Relaxed crystal structures

MnPdO4 (P21/c), relaxed in r2SCAN+U:
{"group": "P2_1/c", "cell": {"a": 5.435, "b": 4.368, "c": 5.418, "beta": 113.27}, "sites": [["Mn", "2a", 0, 0, 0], ["Pd", "2d", 0.5, 0, 0.5], ["O", "4e", 0.1565, 0.2294, 0.3219], ["O", "4e", 0.3194, 0.7216, 0.6586]]}

MnPdO4 (Cmmm), relaxed in r2SCAN+U:
{"group": "Cmmm", "cell": {"a": 6.315, "b": 6.283, "c": 3}, "sites": [["Mn", "2a", 0, 0, 0], ["Pd", "2c", 0.5, 0, 0.5], ["O", "4g", 0.2981, 0, 0], ["O", "4j", 0, 0.1855, 0.5]]}
